Relaxed structures from a DFT study of Ni substituting for Ru at the Σ5 (310)[001] symmetric tilt grain boundary in CsCl-type RuAl

They can include metastable forms and reference structures, such as a clean host or a free molecule. Learned potentials proposed many of the starting structures, and made any amorphous part.

A bicrystal and its third vector (Al78NiRu77), relaxed in r2SCAN:
156
Lattice="8.9491 0 0 0 9.4332 0.0008 0 0.0021 25.0387" pbc="T T T"
Ru 1.492 8.675 0.621
Ru 4.474 8.678 0.614
Ru 7.459 8.678 0.614
Al -0.001 4.1 0.856
Al 2.984 4.1 0.856
Al 5.966 4.099 0.856
Ru 1.492 5.925 1.694
Ru 4.475 5.925 1.693
Ru 7.458 5.925 1.693
Al 0.001 0.977 1.962
Al 2.982 0.977 1.962
Al 5.966 0.977 1.96
Ru 1.492 2.958 2.528
Ru 4.475 2.958 2.53
Ru 7.457 2.958 2.53
Al 0.001 7.75 2.639
Al 2.983 7.75 2.639
Al 5.966 7.75 2.636
Al 0.001 4.802 3.62
Al 2.982 4.802 3.619
Al 5.966 4.806 3.613
Ru 1.492 0.104 3.691
Ru 4.475 0.102 3.685
Ru 7.457 0.102 3.686
Al 2.986 2.032 4.533
Al 5.967 2.027 4.537
Al 8.948 2.033 4.533
Ru 1.492 6.709 4.487
Ru 4.474 6.709 4.486
Ru 7.458 6.709 4.486
Ru 1.492 3.866 5.486
Ru 4.48 3.873 5.478
Ru 7.453 3.873 5.478
Al 5.966 8.551 5.548
Al 2.986 8.542 5.551
Al 8.947 8.542 5.551
Ru 1.492 1.041 6.443
Ru 4.469 1.044 6.432
Ru 7.466 1.043 6.432
Al 0.002 5.786 6.378
Al 2.983 5.786 6.378
Al 5.967 5.782 6.376
Al 3.006 2.903 7.361
Al 5.967 2.896 7.387
Al 8.929 2.903 7.36
Ru 1.493 7.615 7.417
Ru 4.485 7.615 7.41
Ru 7.449 7.615 7.41
Al 3.003 0.092 8.279
Al 5.968 0.121 8.295
Al 8.933 0.092 8.279
Ru 1.493 4.778 8.258
Ru 4.471 4.818 8.255
Ru 7.464 4.818 8.254
Ni 1.494 1.961 9.255
Al 0.002 6.61 9.296
Al 2.984 6.61 9.296
Al 5.967 6.613 9.307
Ru 4.431 1.992 9.357
Ru 7.505 1.991 9.357
Al 0.01 3.946 10.032
Al 2.977 3.946 10.032
Al 5.968 3.948 10.022
Ru 1.494 8.526 10.163
Ru 4.47 8.503 10.181
Ru 7.466 8.503 10.181
Al 0.021 0.837 11.003
Al 2.966 0.837 11.003
Al 5.968 0.822 11.003
Ru 1.493 5.644 11.334
Ru 4.476 5.634 11.352
Ru 7.46 5.634 11.352
Al 0.005 7.679 11.953
Al 2.982 7.679 11.953
Al 5.968 7.671 11.953
Ru 3.013 2.909 12.231
Ru 5.966 2.906 12.226
Ru 8.921 2.909 12.231
Ru 1.494 0.738 13.117
Ru 4.48 0.758 13.128
Ru 7.458 0.758 13.127
Al 5.968 5.347 13.379
Al 0.007 5.352 13.375
Al 2.98 5.352 13.375
Ru 1.493 3.52 14.217
Ru 4.475 3.516 14.224
Ru 7.459 3.516 14.223
Al 0 8.454 14.481
Al 2.987 8.454 14.481
Al 5.968 8.453 14.481
Al 0.004 1.685 15.15
Al 2.982 1.684 15.15
Ru 1.494 6.477 15.065
Ru 4.476 6.475 15.06
Ru 7.46 6.475 15.06
Al 5.968 1.685 15.154
Al 0.003 4.636 16.149
Al 2.983 4.636 16.149
Al 5.968 4.637 16.153
Ru 1.493 9.334 16.204
Ru 4.477 9.335 16.204
Ru 7.459 9.335 16.204
Ru 1.493 2.724 17.004
Ru 4.476 2.725 17.004
Ru 7.46 2.725 17.004
Al 0.001 7.406 17.06
Al 2.985 7.406 17.06
Al 5.968 7.405 17.059
Ru 1.493 5.566 18.018
Ru 4.476 5.566 18.018
Ru 7.46 5.566 18.018
Al 0.002 0.888 18.069
Al 2.984 0.888 18.069
Al 5.968 0.889 18.069
Al 0.001 3.64 18.893
Al 2.984 3.64 18.893
Al 5.967 3.64 18.893
Ru 1.492 8.397 18.949
Ru 4.475 8.397 18.948
Ru 7.458 8.397 18.948
Ru 1.492 1.811 19.935
Ru 4.475 1.811 19.934
Ru 7.458 1.811 19.934
Al 0.001 6.551 19.918
Al 2.984 6.551 19.918
Al 5.967 6.552 19.919
Ru 1.492 4.613 20.763
Ru 4.475 4.613 20.763
Ru 7.458 4.613 20.763
Al 0 9.315 20.822
Al 2.984 9.315 20.822
Al 5.966 9.315 20.822
Al 0 2.83 21.821
Al 2.984 2.83 21.821
Al 5.966 2.83 21.821
Ru 1.492 7.45 21.883
Ru 4.474 7.45 21.884
Ru 7.458 7.45 21.884
Al 0 5.487 22.536
Al 2.983 5.487 22.536
Al 5.966 5.487 22.536
Ru 1.492 0.957 22.705
Ru 4.474 0.956 22.705
Ru 7.458 0.956 22.705
Al 0.002 8.638 23.536
Al 2.981 8.638 23.536
Al 5.966 8.638 23.535
Ru 1.492 3.818 23.871
Ru 4.475 3.818 23.87
Ru 7.458 3.818 23.87
Al 2.984 1.789 24.48
Al 5.966 1.789 24.479
Al 8.948 1.789 24.48
Ru 0 6.543 24.734
Ru 2.983 6.543 24.734
Ru 5.966 6.543 24.733

A bicrystal and its third vector (Al26NiRu25), relaxed in r2SCAN:
52
Lattice="2.983 0 -0.0001 0 9.4332 0.0064 -0.0007 0.017 25.0335" pbc="T T T"
Ru 1.493 8.669 0.621
Al 0.001 4.1 0.854
Ru 1.493 5.922 1.692
Al 0.002 0.966 1.965
Ru 1.493 2.95 2.52
Al 0.002 7.743 2.65
Al 0.002 4.801 3.608
Ru 1.493 0.098 3.694
Al 0.002 2.023 4.531
Ru 1.493 6.698 4.495
Ru 1.493 3.864 5.461
Al 0.002 8.534 5.553
Al 0.002 5.757 6.389
Ru 1.493 1.043 6.452
Al 0.002 2.911 7.332
Ru 1.493 7.586 7.408
Al 0.002 0.073 8.25
Ru 1.493 4.755 8.284
Ni 1.493 1.975 9.227
Al 0.001 6.623 9.3
Al 0.002 3.917 10.05
Ru 1.493 8.6 10.147
Al 0.001 0.939 10.949
Ru 1.492 5.683 11.33
Al 0.002 7.753 11.928
Ru 2.982 2.948 12.259
Ru 1.491 0.753 13.091
Al -0.001 5.397 13.368
Ru 1.49 3.556 14.244
Al 2.982 8.469 14.47
Al 2.982 1.704 15.134
Ru 1.49 6.495 15.072
Al 2.982 4.663 16.162
Ru 1.49 9.361 16.193
Ru 1.49 2.747 17.001
Al 2.982 7.437 17.059
Ru 1.49 5.597 18.022
Al 2.982 0.909 18.061
Al 2.982 3.665 18.888
Ru 1.49 8.424 18.948
Ru 1.49 1.836 19.927
Al 2.982 6.579 19.92
Ru 1.49 4.635 20.76
Al 2.982 9.343 20.823
Al 2.982 2.852 21.817
Ru 1.49 7.476 21.882
Al 2.982 5.511 22.532
Ru 1.491 0.981 22.706
Al -0.001 8.664 23.534
Ru 1.491 3.842 23.868
Al -0.001 1.816 24.48
Ru 0 6.57 24.727
